Relaxed structures: I4/mmm In(101) on P-3m1 Ni2In3(0001)

7 cells of In(101) on 4 of Ni2In3(0001), with [3-1-3] along [11-20]; the film is strained by +0.1% and −0.6% in the plane and +0.6% along its normal. The learned potential PET-MAD placed the film on the substrate, for up to three pairs of terminations. DFT then relaxed up to 6 Å on each side of the interface, with the rest of the substrate held and the rest of the film rigid, and the same atoms of each slab alone.

The interface (In71Ni24), relaxed in r2SCAN+rVV10:
95
Lattice="8.7541 0 0 -4.3771 7.5813 0 0 0 40.32" pbc="T T F"
In 0.007 2.527 6.544
In 4.384 2.527 6.544
In -2.182 6.318 6.544
In 2.195 6.318 6.544
Ni 2.192 1.262 7.627
Ni 6.569 1.262 7.627
Ni 0.004 5.053 7.627
Ni 4.381 5.053 7.627
In -2.187 3.789 8.339
In 2.19 3.789 8.339
In -4.376 7.579 8.339
In 0.001 7.579 8.339
Ni 0 2.526 9.198
Ni 4.377 2.526 9.198
Ni -2.188 6.316 9.198
Ni 2.189 6.316 9.198
In 2.189 1.263 10.239
In 6.566 1.263 10.239
In 0 5.054 10.239
In 4.377 5.054 10.239
In 0 2.527 11.789
In 4.377 2.527 11.789
In -2.188 6.318 11.789
In 2.189 6.318 11.789
Ni 2.188 1.264 12.907
Ni 6.566 1.264 12.907
Ni 0 5.054 12.907
Ni 4.377 5.054 12.907
In 0 0 13.651
In 4.377 0 13.651
In -2.189 3.791 13.651
In 2.188 3.791 13.651
Ni 0 2.527 14.396
Ni 4.377 2.527 14.396
Ni -2.188 6.318 14.396
Ni 2.189 6.318 14.396
In 2.188 1.264 15.514
In 6.566 1.264 15.514
In 0 5.054 15.514
In 4.377 5.054 15.514
In 2.186 6.321 17.013
In -0.025 2.543 17.064
In 4.394 2.547 17.064
In -2.198 6.293 17.067
Ni 2.185 1.272 18.143
Ni 6.559 1.281 18.172
Ni -0.022 5.042 18.166
Ni 4.384 5.059 18.178
In 0.009 0.019 18.877
In 4.358 0.001 18.854
In 2.192 3.786 18.873
In 6.558 3.791 19.048
Ni 2.183 6.326 19.55
Ni 0.002 2.533 19.689
Ni 4.377 2.512 19.692
Ni -2.184 6.319 19.701
In 6.518 1.061 20.797
In 2.196 1.272 20.761
In 0.166 5.155 20.783
In 4.212 5.179 20.802
In -0.179 2.61 22.332
In -2.175 6.141 22.348
In 4.528 2.675 22.358
In 2.085 4.562 23.171
In 3.726 7.244 23.191
In 0.625 7.314 23.344
In 2.174 1.227 23.886
In -2.109 3.847 24.271
In 4.516 2.063 25.678
In 0.459 2.763 25.77
In -2.852 6.506 25.798
In 3.307 4.831 25.938
In 7.138 0.501 25.96
In 0.12 5.845 25.95
In 0.368 0.808 28.508
In 5.995 1.891 28.508
In 2.869 2.974 28.508
In -0.257 4.057 28.508
In 5.37 5.14 28.508
In 2.244 6.223 28.508
In -0.883 7.307 28.508
In 5.355 0.079 31.155
In 2.229 1.162 31.155
In -0.898 2.245 31.155
In 4.73 3.329 31.155
In 1.603 4.412 31.155
In -1.523 5.495 31.155
In 4.105 6.578 31.155
In 7.212 0.442 33.868
In 4.085 1.525 33.868
In 0.959 2.608 33.868
In 6.587 3.691 33.868
In 3.46 4.774 33.868
In 0.334 5.857 33.868
In -2.793 6.94 33.868

The strained slab of I4/mmm In(101) alone (In35), relaxed in r2SCAN+rVV10:
35
Lattice="8.7541 0 0 -4.3771 7.5813 0 0 0 24" pbc="T T F"
In 4.982 0.285 6.658
In 1.856 1.369 6.656
In -1.272 2.453 6.66
In 4.357 3.535 6.66
In 1.23 4.617 6.659
In -1.899 5.702 6.658
In 3.729 6.785 6.658
In 6.972 0.536 9.335
In 3.846 1.619 9.334
In 0.721 2.703 9.335
In 6.348 3.787 9.336
In 3.221 4.869 9.335
In 0.094 5.952 9.334
In -3.033 7.036 9.334
In 0.119 0.864 11.986
In 5.747 1.947 11.986
In 2.62 3.03 11.986
In -0.506 4.113 11.986
In 5.122 5.196 11.986
In 1.995 6.279 11.986
In -1.131 7.362 11.986
In 5.107 0.135 14.633
In 1.98 1.218 14.633
In -1.146 2.301 14.633
In 4.482 3.384 14.633
In 1.355 4.467 14.633
In -1.772 5.55 14.633
In 3.856 6.633 14.633
In 6.963 0.497 17.346
In 3.837 1.58 17.346
In 0.711 2.663 17.346
In 6.338 3.746 17.346
In 3.212 4.829 17.346
In 0.085 5.912 17.346
In -3.041 6.996 17.346
